Relaxed structures: C2/m HgCdO2(11-1) on F-43m GaAs(110)

4 cells of HgCdO2(11-1) on 4 of GaAs(110), with [1-10] along [1-1-2]; the film is strained by +0.9% and −2.9% in the plane and +1.3% along its normal. The learned potential PET-MAD placed the film on the substrate, for up to three pairs of terminations. DFT then relaxed up to 6 Å on each side of the interface, with the rest of the substrate held and the rest of the film rigid, and the same atoms of each slab alone.

The interface (48 As, 32 Cd, 48 Ga, 32 Hg and 64 O atoms), relaxed in r2SCAN+rVV10:
224
Lattice="3.9949 5.6497 0 -11.9848 5.6497 0 0 0 60.48" pbc="T T F"
As -0.008 1.229 7.534
As -7.998 6.878 7.534
As -4.003 6.878 7.534
As -0.008 6.878 7.534
Ga -2.005 2.421 8.203
Ga -9.995 8.071 8.203
Ga -6 8.071 8.203
Ga -2.005 8.071 8.203
Ga -0.001 0.015 9.688
Ga -7.991 5.665 9.688
Ga -3.996 5.665 9.688
Ga -0.001 5.665 9.688
As -5.995 4.246 9.788
As -2 4.246 9.788
As 1.995 4.246 9.788
As -5.995 9.896 9.788
As -0.001 1.387 11.754
Ga -1.998 2.811 11.785
As -7.991 7.037 11.754
As -3.996 7.037 11.754
As -0.001 7.037 11.754
Ga -9.988 8.46 11.785
Ga -5.992 8.46 11.785
Ga -1.998 8.46 11.785
Ga 0 0 13.767
As -5.992 4.237 13.767
As -1.998 4.237 13.767
As 1.998 4.237 13.767
Ga -7.99 5.65 13.767
Ga -3.995 5.65 13.767
Ga 0 5.65 13.767
As -5.992 9.887 13.767
As 0 1.412 15.764
Ga -5.992 2.825 15.764
Ga -1.998 2.825 15.764
Ga 1.998 2.825 15.764
As -7.99 7.062 15.764
As -3.995 7.062 15.764
As 0 7.062 15.764
Ga -5.992 8.475 15.764
Ga 0 0 17.762
As -5.992 4.237 17.762
As -1.998 4.237 17.762
As 1.998 4.237 17.762
Ga -7.99 5.65 17.762
Ga -3.995 5.65 17.762
Ga 0 5.65 17.762
As -5.992 9.887 17.762
As 0 1.412 19.759
Ga -5.992 2.825 19.759
Ga -1.998 2.825 19.759
Ga 1.998 2.825 19.759
As -7.99 7.062 19.759
As -3.995 7.062 19.759
As 0 7.062 19.759
Ga -5.992 8.475 19.759
Ga 0 0 21.757
As -5.992 4.237 21.757
As -1.998 4.237 21.757
As 1.998 4.237 21.757
Ga -7.99 5.65 21.757
Ga -3.995 5.65 21.757
Ga 0 5.65 21.757
As -5.992 9.887 21.757
As 0 1.412 23.754
Ga -5.992 2.825 23.754
Ga -1.998 2.825 23.754
Ga 1.998 2.825 23.754
As -7.99 7.062 23.754
As -3.995 7.062 23.754
As 0 7.062 23.754
Ga -5.992 8.475 23.754
As -1.989 4.244 25.746
As -6.003 4.261 25.75
Ga -8.021 5.627 25.703
Ga -0.002 5.651 25.717
As 1.985 4.235 25.789
Ga -3.987 5.662 25.774
Ga 3.99 5.651 25.779
As -6.012 9.862 25.762
As -0.004 7.155 27.616
As -8.037 7.057 27.659
As -0.022 1.39 27.818
Ga 1.951 2.81 27.809
Ga -6.025 2.858 27.755
Ga -1.971 2.889 27.779
As -3.993 7.055 27.797
Ga -6.012 8.444 27.766
Ga -8.206 5.548 29.549
Ga -0.14 5.816 29.609
As -6.023 4.36 29.74
As 1.895 4.392 29.751
Ga -3.885 5.607 29.788
Ga -7.93 11.216 29.793
As -1.926 4.127 29.88
As -6.042 9.613 29.895
Hg -3.699 2.079 31.295
O -6.035 3.477 31.285
Hg -8.441 7.418 31.322
O 1.807 3.726 31.443
O -3.799 6.392 31.483
O 0.009 0.692 31.554
Cd -0.222 3.018 32.371
Hg -2.024 5.911 32.395
Hg -10.454 5.357 32.525
Cd -5.073 7.82 32.509
Cd 1.926 5.747 32.639
Cd -6.795 4.89 32.715
O -2.195 2.31 33.017
O -0.281 5.211 33.135
O -6.977 6.993 33.133
O -8.927 4.255 33.217
O 0.46 2.745 34.56
O -4.343 7.238 34.644
O -6.312 4.365 34.799
O 2.446 5.527 34.755
Hg -10.101 7.193 35.24
Cd -1.704 2.19 35.256
Hg -5.036 2.939 35.309
Cd 0.264 4.955 35.346
Hg -3.115 5.819 35.294
Cd -6.543 6.631 35.336
Hg -8.096 9.966 35.335
Cd -4.502 9.42 35.393
O -1.888 4.4 35.947
O -8.691 6.001 35.946
O 0.199 7.187 35.925
O -6.644 8.803 35.958
O -1.174 2.03 37.563
O 0.824 4.854 37.563
O -6.167 6.267 37.563
O -4.17 9.092 37.563
Hg 0.129 0.67 38.18
Hg 2.127 3.495 38.18
Cd -1.368 4.2 38.177
Hg -4.864 4.907 38.18
Cd -8.359 5.612 38.177
Cd 0.63 7.024 38.177
Hg -2.867 7.732 38.18
Cd -6.362 8.437 38.177
O -3.561 3.544 38.789
O -1.564 6.369 38.789
O -8.555 7.781 38.789
O -6.558 10.606 38.789
O -0.947 4.042 40.432
O -7.939 5.454 40.432
O 1.05 6.866 40.432
O -5.941 8.279 40.432
Hg 0.356 2.682 41.049
Cd -3.139 3.387 41.046
Hg -6.636 4.094 41.049
Cd -10.13 4.799 41.046
Hg 2.353 5.507 41.049
Cd -1.142 6.212 41.046
Hg -4.638 6.919 41.049
Cd -8.133 7.624 41.046
O -5.333 2.731 41.658
O -3.335 5.556 41.658
O -10.326 6.968 41.658
O -8.329 9.793 41.658
O -2.719 3.229 43.301
O -9.71 4.641 43.301
O -0.721 6.054 43.301
O -7.712 7.466 43.301
Hg -1.416 1.869 43.918
Cd -4.91 2.574 43.915
Hg 0.582 4.694 43.918
Cd -2.913 5.399 43.915
Hg -6.41 6.106 43.918
Cd -9.904 6.811 43.915
Hg -4.412 8.931 43.918
Cd -7.907 9.636 43.915
O -0.113 0.506 44.527
O 1.885 3.331 44.527
O -5.107 4.743 44.527
O -3.109 7.568 44.527
O -4.49 2.416 46.17
O -2.492 5.241 46.17
O -9.484 6.653 46.17
O -7.486 9.478 46.17
Hg -1.19 3.881 46.787
Cd -4.684 4.586 46.784
Hg -8.181 5.293 46.787
Cd -11.675 5.999 46.784
Hg 0.808 6.706 46.787
Cd -2.687 7.411 46.784
Hg -6.183 8.118 46.787
Cd -9.678 8.824 46.784
O 0.113 2.518 47.396
O -6.878 3.93 47.396
O 2.111 5.343 47.396
O -4.88 6.755 47.396
O -4.344 4.335 49.058
O -11.335 5.747 49.058
O -2.346 7.16 49.058
O -9.337 8.572 49.058
Hg -2.988 3.017 49.586
Hg -0.99 5.842 49.586
Hg -7.981 7.254 49.586
Hg -5.984 10.079 49.586
Cd 0.513 2.303 49.657
Cd -6.478 3.716 49.657
Cd 2.511 5.128 49.657
Cd -4.481 6.541 49.657
O -1.639 1.698 50.123
O 0.358 4.523 50.123
O -6.633 5.935 50.123
O -4.635 8.76 50.123
O 0.763 2.104 52.007
O -6.228 3.516 52.007
O 2.761 4.928 52.007
O -4.23 6.341 52.007
Cd -1.41 1.564 52.385
Cd 0.588 4.389 52.385
Cd -6.404 5.801 52.385
Cd -4.406 8.626 52.385
Hg -2.834 5.026 52.5
Hg -9.825 6.439 52.5
Hg -0.836 7.851 52.5
Hg -7.827 9.264 52.5
O -1.435 3.725 52.95
O -8.427 5.137 52.95
O 0.562 6.55 52.95
O -6.429 7.962 52.95

The strained slab of C2/m HgCdO2(11-1) alone (32 Cd, 32 Hg and 64 O atoms), relaxed in r2SCAN+rVV10:
128
Lattice="3.9949 5.6497 0 -11.9848 5.6497 0 0 0 34.56" pbc="T T F"
O 0.275 0.906 6.799
O 2.273 3.731 6.799
O -4.718 5.143 6.799
O -2.721 7.968 6.799
Hg -3.323 3.843 7.269
Hg -10.314 5.255 7.269
Hg -1.326 6.668 7.269
Hg -8.317 8.08 7.269
Cd 0.25 3.065 7.371
Cd -6.742 4.477 7.371
Cd 2.247 5.89 7.371
Cd -4.744 7.302 7.371
O -1.925 2.519 7.753
O 0.073 5.344 7.753
O -6.919 6.756 7.753
O -4.921 9.581 7.753
O 0.48 2.927 9.63
O -6.512 4.339 9.63
O 2.477 5.752 9.63
O -4.514 7.164 9.63
Cd -1.671 2.317 10.106
Cd 0.326 5.142 10.106
Cd -6.665 6.554 10.106
Cd -4.668 9.379 10.106
Hg -5.16 3.018 10.173
Hg -3.163 5.842 10.173
Hg -10.154 7.255 10.174
Hg -8.157 10.079 10.174
O -1.805 4.519 10.701
O -8.796 5.931 10.701
O 0.192 7.344 10.701
O -6.799 8.756 10.7
O -1.271 2.097 12.361
O 0.727 4.922 12.361
O -6.264 6.334 12.361
O -4.267 9.159 12.361
Hg 0.032 0.737 12.978
Hg 2.03 3.562 12.978
Cd -1.465 4.267 12.975
Hg -4.961 4.974 12.978
Cd -8.456 5.68 12.975
Cd 0.533 7.092 12.975
Hg -2.964 7.799 12.978
Cd -6.459 8.505 12.975
O -3.658 3.612 13.587
O -10.65 5.024 13.587
O -1.661 6.436 13.587
O -8.652 7.849 13.587
O -1.044 4.109 15.23
O -8.036 5.522 15.23
O 0.953 6.934 15.23
O -6.038 8.346 15.23
Hg 0.258 2.749 15.847
Cd -3.236 3.454 15.844
Hg -6.733 4.162 15.847
Cd -10.227 4.867 15.844
Hg 2.256 5.574 15.847
Cd -1.239 6.279 15.844
Hg -4.735 6.987 15.847
Cd -8.23 7.692 15.844
O -5.43 2.799 16.456
O -3.432 5.624 16.456
O -10.423 7.036 16.456
O -8.426 9.861 16.456
O -2.816 3.296 18.099
O -9.807 4.709 18.099
O -0.818 6.121 18.099
O -7.809 7.534 18.099
Hg -1.513 1.937 18.716
Cd -5.008 2.642 18.713
Hg 0.485 4.761 18.716
Cd -3.01 5.467 18.713
Hg -6.506 6.174 18.716
Cd -10.001 6.879 18.713
Hg -4.509 8.999 18.716
Cd -8.004 9.704 18.713
O -0.21 0.574 19.325
O 1.788 3.398 19.325
O -5.204 4.811 19.325
O -3.206 7.636 19.325
O -4.587 2.484 20.968
O -2.589 5.308 20.968
O -9.581 6.721 20.968
O -7.583 9.546 20.968
Cd 0.212 0.417 21.582
Cd 2.21 3.241 21.582
Hg -1.287 3.949 21.584
Cd -4.781 4.654 21.582
Hg -8.278 5.361 21.584
Hg 0.711 6.773 21.584
Cd -2.784 7.479 21.582
Hg -6.28 8.186 21.584
O 0.016 2.586 22.194
O -6.975 3.998 22.194
O 2.014 5.411 22.194
O -4.977 6.823 22.194
O -4.441 4.402 23.856
O -11.432 5.815 23.856
O -2.443 7.227 23.856
O -9.434 8.64 23.856
Hg -3.085 3.084 24.384
Hg -1.087 5.909 24.384
Hg -8.078 7.322 24.384
Hg -6.081 10.146 24.384
Cd 0.416 2.371 24.455
Cd -6.575 3.783 24.455
Cd 2.414 5.196 24.455
Cd -4.578 6.608 24.455
O -1.736 1.766 24.92
O 0.261 4.59 24.92
O -6.73 6.003 24.92
O -4.732 8.828 24.92
O 0.666 2.171 26.805
O -6.325 3.584 26.805
O 2.664 4.996 26.805
O -4.327 6.409 26.805
Cd -1.507 1.631 27.183
Cd 0.491 4.456 27.183
Cd -6.501 5.869 27.183
Cd -4.503 8.693 27.183
Hg -2.931 5.094 27.298
Hg -9.922 6.506 27.298
Hg -0.933 7.919 27.298
Hg -7.924 9.331 27.298
O -1.532 3.792 27.748
O -8.524 5.205 27.748
O 0.465 6.617 27.748
O -6.526 8.03 27.748
